Relaxed point defects in BeZn7Se8 (F-43m)

Each is one defect in a periodic cell, named by the atoms that it adds and removes. Nearby atoms may have rearranged, and its site needn't be the most stable one. Unless it was free, the lattice is the bulk crystal's, which may come from another functional.

Be in place of one Se atom (Be5Se31Zn28, charge +1, atomic moments summing to 0.5 μB), loosely relaxed in r2SCAN+rVV10:
64
Lattice="0 11.1627 0 -11.1627 0 0 0 0 11.1627" pbc="T T T"
Zn -8.367 2.795 0.019
Zn -2.784 8.378 0.012
Zn -2.714 2.659 0.064
Be -5.561 5.588 0.063
Zn -8.506 8.463 0.076
Se -9.833 1.331 1.313
Se -6.889 4.267 1.338
Se -4.245 6.921 1.331
Se -1.311 9.853 1.304
Se -4.244 1.406 1.403
Se -1.407 4.188 1.37
Se -9.758 6.92 1.402
Se -6.968 9.763 1.376
Zn -8.363 0.024 2.79
Zn -11.14 2.799 2.789
Zn -2.792 5.582 2.798
Zn -5.577 8.375 2.805
Zn -0.005 8.374 2.786
Zn -2.79 11.16 2.785
Zn -5.565 2.893 2.885
Zn -8.261 5.597 2.882
Se -1.397 1.423 4.182
Se -1.311 6.907 4.231
Se -9.74 9.766 4.181
Se -4.24 9.838 4.245
Se -6.88 1.341 4.274
Se -9.816 4.282 4.267
Se -4.203 4.351 4.322
Se -6.804 6.962 4.33
Zn -8.439 2.724 5.516
Zn -2.783 2.852 5.573
Be -0.013 5.616 5.569
Zn -2.969 8.163 5.592
Zn -8.314 8.378 5.572
Be -5.537 11.145 5.571
Zn -0.032 11.132 5.567
Zn -4.888 6.273 5.942
Se -4.221 1.327 6.877
Se -6.799 4.364 6.928
Se -1.403 4.38 6.913
Se -9.834 6.941 6.877
Se -1.476 9.684 6.887
Se -6.796 9.768 6.916
Se -9.779 1.388 7.004
Zn -3.066 5.92 8.043
Zn -5.362 8.13 8.155
Zn -5.586 2.715 8.318
Zn -8.459 5.559 8.311
Zn -0.04 8.373 8.326
Zn -2.791 11.121 8.319
Zn -0.077 2.852 8.353
Be -5.627 5.544 8.413
Zn -8.319 11.096 8.357
Se -1.505 6.973 9.658
Se -4.192 9.673 9.673
Se -1.337 1.302 9.786
Se -6.977 1.393 9.755
Se -9.778 4.183 9.76
Se -4.273 4.333 9.767
Se -6.867 6.868 9.798
Se -9.862 9.83 9.79
Be -11.158 0.009 11.138
Zn -0.066 5.593 11.094
Zn -5.572 11.111 11.096

Be in place of one Se atom (Be5Se31Zn28, charge +3, atomic moments summing to 0.4 μB), relaxed in r2SCAN+rVV10:
64
Lattice="0 11.1627 0 -11.1627 0 0 0 0 11.1627" pbc="T T T"
Zn -2.779 8.387 0.047
Zn -2.604 2.62 0.132
Zn -8.373 2.791 0.059
Be -5.56 5.609 0.077
Zn -8.545 8.561 0.132
Se -9.837 1.329 1.328
Se -6.884 4.282 1.311
Se -4.245 6.924 1.327
Se -1.304 9.861 1.296
Se -4.216 1.413 1.386
Se -1.389 4.226 1.389
Se -9.75 6.95 1.387
Se -6.941 9.78 1.388
Zn -8.358 0.032 2.784
Zn -2.772 0.012 2.754
Zn -11.138 2.806 2.784
Zn -5.586 2.853 2.801
Zn -8.312 5.579 2.804
Zn -2.81 5.602 2.779
Zn -11.153 8.392 2.755
Zn -5.568 8.359 2.781
Se -6.869 1.349 4.249
Se -1.387 1.414 4.167
Se -4.163 4.232 4.231
Se -9.819 4.296 4.247
Se -1.312 6.9 4.222
Se -6.933 7.002 4.233
Se -9.752 9.782 4.165
Se -4.265 9.854 4.222
Zn -2.504 8.662 5.26
Zn -8.456 2.711 5.441
Zn -11.128 0.039 5.556
Be -5.547 0.024 5.571
Zn -2.77 2.786 5.58
Be -11.14 5.62 5.57
Zn -5.577 5.585 5.579
Zn -8.378 8.402 5.578
Se -4.223 1.317 6.878
Se -1.325 4.294 6.864
Se -9.846 6.945 6.875
Se -6.868 9.838 6.867
Se -9.741 1.424 6.985
Se -1.366 9.798 6.975
Se -6.934 4.232 7.059
Zn -2.797 0.011 8.356
Zn -5.576 2.615 8.366
Zn -0.019 2.818 8.352
Be -5.653 5.518 8.411
Zn -2.679 5.486 8.428
Zn -8.554 5.588 8.366
Zn -11.152 8.368 8.355
Zn -5.667 8.467 8.414
Zn -8.346 11.145 8.353
Se -1.428 7.016 9.735
Se -4.152 9.732 9.731
Se -1.305 1.312 9.785
Se -7.002 1.379 9.795
Se -9.788 4.163 9.797
Se -4.32 4.297 9.772
Se -6.874 6.847 9.774
Se -9.853 9.861 9.785
Be -11.144 0.022 11.14
Zn -0.02 5.606 11.124
Zn -5.56 11.144 11.12

Be in place of one Se atom (Be5Se31Zn28, charge -1, atomic moments summing to 0.6 μB), relaxed in r2SCAN+rVV10:
64
Lattice="0 11.1627 0 -11.1627 0 0 0 0 11.1627" pbc="T T T"
Zn -8.423 2.846 0.02
Zn -5.625 0.013 0.057
Zn -2.79 2.732 0.06
Se -9.851 1.321 1.312
Se -6.918 4.299 1.314
Se -4.269 6.917 1.317
Se -1.346 9.793 1.268
Se -1.423 4.25 1.37
Se -9.808 6.946 1.352
Se -7.011 9.722 1.402
Se -4.215 1.395 1.465
Zn -11.152 2.842 2.748
Zn -8.377 0.003 2.789
Zn -5.602 2.873 2.829
Zn -2.795 5.646 2.845
Zn -0.068 8.316 2.787
Zn -2.792 11.088 2.777
Zn -8.308 5.64 2.853
Zn -5.645 8.307 2.851
Se -1.361 1.37 4.107
Se -9.758 9.719 4.146
Se -6.933 1.372 4.233
Se -9.844 4.292 4.234
Se -4.302 9.856 4.233
Se -4.184 4.244 4.253
Se -1.39 6.972 4.327
Se -6.813 6.854 4.365
Zn -11.095 0.023 5.537
Be -5.607 0.033 5.536
Zn -2.78 2.726 5.515
Zn -8.321 8.317 5.537
Zn -8.35 2.867 5.568
Be -0.027 5.615 5.551
Zn -3.066 8.435 5.799
Zn -4.951 5.561 6.25
Se -1.254 4.131 6.843
Se -4.277 1.333 6.885
Se -9.852 6.918 6.892
Se -6.91 9.858 6.854
Se -1.378 9.882 6.925
Se -9.701 1.401 6.956
Se -6.919 4.231 6.982
Be -3.703 7.111 7.408
Zn -3.134 5.099 8.068
Zn -5.377 8.394 8.097
Zn -0.086 8.37 8.303
Zn -2.788 0.042 8.373
Zn -11.123 2.749 8.372
Zn -5.656 2.718 8.387
Zn -8.324 5.649 8.366
Zn -8.381 11.088 8.368
Se -1.706 6.923 9.462
Se -9.788 4.252 9.733
Se -7.058 1.366 9.808
Se -6.826 6.975 9.764
Se -9.882 9.782 9.806
Se -4.237 9.859 9.763
Se -1.308 1.336 9.853
Se -4.322 4.107 9.924
Zn -0.14 5.652 11.021
Be -5.593 5.612 11.13
Zn -8.373 8.317 11.105
Zn -2.862 8.372 11.089
Be -0.004 11.136 11.141

Be in place of one Se atom (Be5Se31Zn28, charge -3, atomic moments summing to 0.5 μB), loosely relaxed in r2SCAN+rVV10:
64
Lattice="0 11.1627 0 -11.1627 0 0 0 0 11.1627" pbc="T T T"
Zn -8.366 2.797 0.004
Be -0.002 11.16 0.005
Se -9.832 1.33 1.322
Se -6.888 4.274 1.284
Se -4.239 6.923 1.337
Se -1.326 9.836 1.344
Se -4.175 1.357 1.428
Se -1.361 4.169 1.36
Se -9.804 6.988 1.428
Se -6.993 9.801 1.361
Zn -5.605 2.785 2.753
Zn -0.002 2.781 2.803
Zn -8.378 5.557 2.753
Zn -2.726 5.588 2.793
Zn -5.572 8.436 2.794
Zn -8.381 11.161 2.803
Zn -0.094 8.311 2.873
Zn -2.851 11.068 2.873
Se -4.167 4.144 4.094
Se -7.017 6.995 4.094
Se -6.926 1.351 4.234
Se -1.401 1.371 4.195
Se -9.811 4.235 4.234
Se -9.79 9.76 4.194
Se -1.395 6.896 4.35
Se -4.265 9.766 4.351
Zn -5.231 5.931 5.44
Be -5.582 0.018 5.529
Be -11.144 5.58 5.529
Zn -8.361 2.801 5.647
Zn -2.784 2.836 5.592
Zn -8.324 8.378 5.592
Zn -0.102 11.058 5.65
Zn -3.445 7.714 6.189
Se -6.872 4.289 6.84
Se -4.242 1.354 6.904
Se -1.232 4.239 6.874
Se -9.807 6.92 6.904
Se -1.54 9.621 6.936
Se -6.923 9.931 6.874
Se -9.809 1.353 6.971
Be -4.665 6.496 7.422
Zn -2.742 5.877 8.063
Zn -5.285 8.42 8.06
Zn -5.536 2.917 8.336
Zn -8.244 5.625 8.336
Zn -0.002 2.794 8.373
Zn -0.013 8.411 8.356
Zn -2.75 11.15 8.356
Zn -8.369 11.16 8.373
Se -6.956 1.455 9.722
Se -9.707 4.205 9.722
Se -1.313 1.333 9.848
Se -4.179 4.304 9.826
Se -6.858 6.983 9.826
Se -1.33 6.978 9.797
Se -9.83 9.849 9.848
Se -4.184 9.831 9.796
Zn -5.59 0.045 11.149
Zn -11.115 5.572 11.149
Be -5.549 5.613 11.098
Zn -2.79 8.373 11.145
Zn -2.85 2.786 11.157
Zn -8.375 8.312 11.157
